Relaxed point defects in TiO4Sr2 (I4/mmm)

Each is one defect in a periodic cell, named by the atoms that it adds and removes. Nearby atoms may have rearranged, and its site needn't be the most stable one. Unless it was free, the lattice is the bulk crystal's, which may come from another functional.

Ti in place of one O atom (O35Sr18Ti10, charge +2), loosely relaxed in r2SCAN+rVV10:
63
Lattice="-5.8142 -5.8142 -6.276 -5.8142 5.8142 -6.276 5.8142 -5.8142 -6.276" pbc="T T T"
O -3.852 -3.868 -14.57
Sr -9.705 -1.917 -14.363
Sr -5.832 -1.932 -14.4
Sr -2.036 -1.935 -14.422
Sr -1.858 -9.729 -14.303
Sr -1.897 -5.734 -14.325
O -1.976 -7.715 -12.613
O -3.893 -5.796 -12.558
O -5.817 -3.892 -12.643
Ti -3.912 -3.887 -12.618
O -1.951 -3.869 -12.554
O -3.927 -1.906 -12.626
O 0.019 -9.666 -12.465
Ti -0.024 -7.724 -12.482
O -7.606 -1.931 -12.531
O 0.016 -5.736 -12.407
O -9.804 -0.313 -11.989
Ti 0.664 -1.591 -11.076
Sr -5.627 -1.914 -10.767
Sr -5.814 -5.802 -10.744
Sr -2.04 -5.796 -10.711
Sr -2.247 -1.936 -10.732
O -0.119 -7.717 -10.552
O -3.913 -3.843 -10.597
O -0.064 -3.368 -10.55
O -3.948 0.031 -10.611
O -7.563 -4.063 -10.521
O -7.534 0.078 -10.536
Sr -8.61 -2.054 -10.31
O -5.645 -5.76 -8.286
O 1.942 -5.775 -8.305
O -2.057 -1.957 -8.26
O -5.881 -1.892 -8.27
O 1.813 -1.857 -8.318
O -2.029 1.961 -8.268
O -2.178 -5.806 -8.196
O -5.756 1.871 -8.248
Sr -3.919 -3.815 -8.13
Sr -0.035 -3.746 -8.135
Sr -3.923 -0.017 -8.122
Sr -0.035 -0.042 -8.056
O -5.97 3.892 -6.509
Ti 1.886 -5.76 -6.366
O -0.042 -5.714 -6.409
Ti 5.691 -5.744 -6.391
Ti -5.838 1.949 -6.351
Ti -1.938 1.917 -6.366
Ti -1.909 -5.8 -6.271
O 3.821 -5.742 -6.274
O -2.078 -3.889 -6.275
O 1.92 -3.834 -6.342
Ti -1.987 -1.937 -6.281
O -0.053 -1.943 -6.287
Ti 1.914 -1.92 -6.276
O -1.995 0.015 -6.34
O -3.932 -1.882 -6.249
O -3.863 2.12 -6.108
Sr -0.007 -3.868 -4.458
Sr -3.805 0.05 -4.465
Sr -3.846 -3.834 -4.448
Sr 3.762 -3.814 -4.449
O -1.975 -1.914 -4.305
O 1.928 -1.937 -4.316

Ti in place of one O atom (O35Sr18Ti10, charge +4), loosely relaxed in r2SCAN+rVV10:
63
Lattice="-5.8142 -5.8142 -6.276 -5.8142 5.8142 -6.276 5.8142 -5.8142 -6.276" pbc="T T T"
O -3.867 -7.757 -14.556
O -3.868 -3.873 -14.555
Sr -1.92 -9.599 -14.394
Sr -1.922 -5.815 -14.436
Sr -1.921 -2.028 -14.392
Sr -5.758 -1.928 -14.367
Sr -5.656 -5.816 -14.244
O -7.741 -1.979 -12.677
Ti -3.88 -7.73 -12.608
O -1.919 -7.634 -12.639
O -3.902 -5.815 -12.565
O -1.919 -3.997 -12.64
O -5.831 -3.856 -12.638
Ti -3.879 -3.898 -12.609
O -0.032 -9.696 -12.51
O -3.797 -1.945 -12.542
O -0.03 -1.935 -12.51
O -9.738 -0.001 -12.465
Ti -7.727 -3.89 -12.368
O -1.889 -0.005 -11.971
Sr -1.909 -9.202 -10.887
Sr -1.909 -2.43 -10.887
Sr -1.927 -5.814 -10.751
Sr -5.712 -5.813 -10.692
Sr -9.665 -1.949 -10.746
Sr -5.745 -1.894 -10.734
O -3.888 -7.699 -10.594
O 0.054 -7.696 -10.582
O -3.888 -3.932 -10.593
O 0.054 -3.935 -10.582
O -7.727 -3.803 -10.551
O -7.697 -0.002 -10.641
O -3.887 0.006 -10.432
Ti -2.03 0.002 -9.788
O -1.929 -1.443 -8.665
O -1.932 1.444 -8.66
O -1.956 -5.816 -8.265
O -5.781 -1.966 -8.263
O -5.781 1.965 -8.263
O 2.176 -5.815 -8.178
Sr -3.905 -3.883 -8.095
Sr 0.057 -3.887 -8.091
Sr -3.902 3.881 -8.095
Sr -4.063 -0.002 -7.954
O -1.927 -3.838 -6.4
O -0.017 -1.964 -6.361
Ti -1.939 -5.813 -6.318
O 0.079 -5.815 -6.298
Ti 1.998 -5.814 -6.296
O 2.02 -3.872 -6.268
O -3.821 -1.954 -6.342
Ti -5.772 -1.916 -6.314
O -5.772 -0.002 -6.272
Ti -5.772 1.916 -6.317
O -3.822 1.949 -6.34
O -1.912 -0.002 -6.16
Ti -1.913 -1.925 -6.087
Sr -3.853 -3.866 -4.468
Sr 0.072 -3.921 -4.457
Sr -3.927 0 -4.399
O -1.914 -2.014 -4.272
O -0.135 0 -1.926
Ti -0.049 0 -0.053

Ti in place of one O atom (O35Sr18Ti10, charge +6), loosely relaxed in r2SCAN+rVV10:
63
Lattice="-5.8142 -5.8142 -6.276 -5.8142 5.8142 -6.276 5.8142 -5.8142 -6.276" pbc="T T T"
O -5.625 -5.809 -16.816
O -7.704 -3.888 -14.603
O -3.795 -3.858 -14.566
Sr -5.78 -1.954 -14.476
Sr -1.889 -9.666 -14.405
Sr -1.916 -5.783 -14.424
Sr -9.622 -1.976 -14.437
Sr -1.973 -1.943 -14.419
Sr -5.74 -5.651 -14.274
O -1.949 -7.76 -12.724
Ti -3.859 -3.877 -12.657
O -7.676 -1.891 -12.706
O -3.97 -1.887 -12.696
O -3.807 -5.814 -12.608
O -0.016 -5.724 -12.562
O -5.775 -3.844 -12.613
O -1.909 -0.036 -12.586
O -1.892 -3.725 -12.532
Ti -3.853 -7.732 -12.385
O 0.253 -1.86 -12.195
Sr -9.076 -2.115 -10.87
Sr -2.45 -1.928 -10.894
Sr -1.901 -9.669 -10.762
Sr -5.773 -1.986 -10.797
O -7.963 0.054 -10.752
O 0.002 -7.707 -10.677
Sr -5.763 -5.701 -10.695
Sr -1.913 -5.713 -10.73
O -3.919 0.056 -10.654
O -3.791 -7.766 -10.579
O -7.607 -3.937 -10.603
O -3.917 -3.841 -10.622
O 0.067 -3.718 -10.468
Ti 0.101 -1.867 -9.959
O -1.308 -1.834 -8.807
O 1.471 -1.888 -8.733
O 1.962 -5.748 -8.294
O -5.817 -1.889 -8.314
O -2.211 -5.746 -8.212
Sr -3.909 -3.825 -8.16
Sr -3.882 0.045 -8.151
O -5.803 2.099 -8.229
O -5.561 -5.922 -8.113
Sr 0.019 -3.921 -7.988
Ti -1.788 -5.779 -6.362
Ti 1.929 -5.766 -6.393
O -2.012 -3.825 -6.357
O 1.984 -3.825 -6.364
O -3.814 -1.857 -6.448
O -1.877 -0.025 -6.38
Ti -1.877 1.875 -6.442
Ti -5.778 1.981 -6.356
Ti 5.703 -5.811 -6.289
O 0.003 -5.742 -6.329
O -5.682 -3.927 -6.275
O 0.025 -1.95 -6.253
Ti -5.781 -1.885 -6.325
O -3.813 1.939 -6.307
Ti -1.906 -1.917 -6.091
Sr -3.863 0.083 -4.485
Sr 0.053 -3.899 -4.434
Sr -3.882 -3.823 -4.438
O -1.967 -1.903 -4.287

Ti in place of one O atom (O35Sr18Ti10, charge +5, atomic moments summing to 0.5 μB), loosely relaxed in r2SCAN+rVV10:
63
Lattice="-5.8142 -5.8142 -6.276 -5.8142 5.8142 -6.276 5.8142 -5.8142 -6.276" pbc="T T T"
O -3.887 -3.877 -14.57
Sr -1.925 -9.578 -14.399
Sr -1.92 -5.815 -14.447
Sr -1.925 -2.052 -14.399
Sr -5.753 -1.935 -14.371
Sr -5.68 -5.815 -14.241
O -1.921 -7.624 -12.654
O -1.921 -4.006 -12.655
O -7.736 -1.976 -12.675
Ti -3.884 -7.723 -12.618
O -3.912 -5.815 -12.58
O -5.833 -3.852 -12.647
Ti -3.884 -3.906 -12.619
O -0.04 -9.711 -12.487
O -3.778 -1.938 -12.535
O -0.04 -1.92 -12.487
O -9.767 -0.001 -12.454
Ti -7.723 -3.889 -12.358
O -1.846 -0.002 -11.856
Sr -1.918 -9.159 -10.876
Sr -1.918 -2.471 -10.876
Sr -1.933 -5.815 -10.751
Sr -9.638 -1.974 -10.757
Sr -5.711 -5.814 -10.695
Sr -5.741 -1.906 -10.727
O -7.709 -0.001 -10.654
O -3.897 -7.694 -10.605
O 0.057 -7.698 -10.582
O -3.897 -3.937 -10.605
O 0.055 -3.933 -10.583
O -7.72 -3.804 -10.548
O -3.926 0 -10.394
Ti -2.127 0 -9.816
O -1.935 -1.433 -8.695
O -1.936 1.432 -8.694
O -1.977 -5.816 -8.26
O 1.928 -1.939 -8.294
O 2.216 -5.815 -8.16
O -5.767 -1.978 -8.249
O -5.767 1.976 -8.249
Sr -3.882 -3.868 -8.103
Sr 0.062 -3.88 -8.095
Sr -3.881 3.866 -8.103
Sr -4.057 -0.001 -7.9
O -1.922 -3.84 -6.4
O -0.019 -1.964 -6.372
Ti -1.912 -5.814 -6.319
O 0.094 -5.815 -6.31
Ti 2.002 -5.815 -6.31
O 2.036 -3.878 -6.259
O -3.817 -1.959 -6.333
Ti -5.773 -1.916 -6.314
O -5.77 -0.001 -6.257
Ti -5.773 1.915 -6.314
O -3.817 1.956 -6.332
O -1.912 -0.001 -6.177
Ti -1.909 -1.926 -6.082
Sr 0.074 -3.909 -4.451
Sr -3.824 -3.841 -4.481
Sr -3.92 0 -4.384
O -1.906 -2.012 -4.272
O -0.159 -0.001 -1.935
Ti -0.026 -0.001 -0.123

Ti in place of one Sr atom (O36Sr17Ti10, charge +2), loosely relaxed in r2SCAN+rVV10:
63
Lattice="-5.8142 -5.8142 -6.276 -5.8142 5.8142 -6.276 5.8142 -5.8142 -6.276" pbc="T T T"
O -5.886 -5.74 -16.583
Ti -6.074 -5.548 -14.789
O -4.47 -4.417 -14.569
O -3.868 -7.757 -14.483
Sr -1.981 -9.636 -14.352
Sr -2.025 -5.859 -14.391
Sr -5.838 -2.036 -14.375
Sr -1.907 -1.917 -14.367
O -1.993 -3.889 -12.734
O -3.893 -2.012 -12.717
O -7.761 -1.966 -12.635
O -1.905 -7.768 -12.548
Ti -3.895 -7.728 -12.54
O -0.01 -1.907 -12.503
O -9.728 0.006 -12.483
O -1.915 -0.02 -12.519
O -3.833 -5.843 -12.38
Ti -3.915 -3.919 -12.431
O -5.845 -3.858 -12.31
Sr -5.745 -5.882 -10.717
Sr -1.893 -5.85 -10.719
Sr -9.73 -1.877 -10.702
Sr -1.918 -1.891 -10.736
Sr -5.813 -1.839 -10.713
O 0.105 -7.744 -10.6
O -0.043 -3.88 -10.615
O -3.765 -3.805 -10.55
O -3.89 -0.097 -10.598
O -7.748 0.038 -10.611
O -3.784 -7.84 -10.513
O -1.571 1.568 -8.378
O -2.031 -5.836 -8.274
O 2.001 -5.808 -8.276
O -5.832 -1.987 -8.274
O -1.388 -1.338 -8.287
O -5.797 2.017 -8.275
Sr -3.912 -3.898 -8.092
Sr 0.044 -3.763 -8.108
Sr -3.795 0.024 -8.105
Sr -3.88 3.867 -8.087
O -3.801 -1.93 -6.461
Ti -5.822 -5.804 -6.415
O -1.929 -3.828 -6.439
O -3.852 1.936 -6.38
Ti -1.931 -5.793 -6.346
O -0.008 -5.83 -6.339
Ti 1.922 -5.822 -6.341
O -5.8 -3.9 -6.264
O 1.942 -3.913 -6.282
Ti -5.804 -1.919 -6.321
O -5.807 0.005 -6.331
Ti -5.827 1.93 -6.32
O 0.025 -2.002 -6.096
Ti -1.896 -1.889 -6.149
O -1.954 0.025 -6.01
Ti -1.938 1.938 -6.027
Sr -3.909 -3.907 -4.46
Sr 3.843 -3.856 -4.541
Sr 0.03 -3.937 -4.444
Sr -3.965 -0.004 -4.43
O -2.026 -2.046 -4.272
O -2.091 2.082 -4.209
O 0.009 -0.01 -1.997
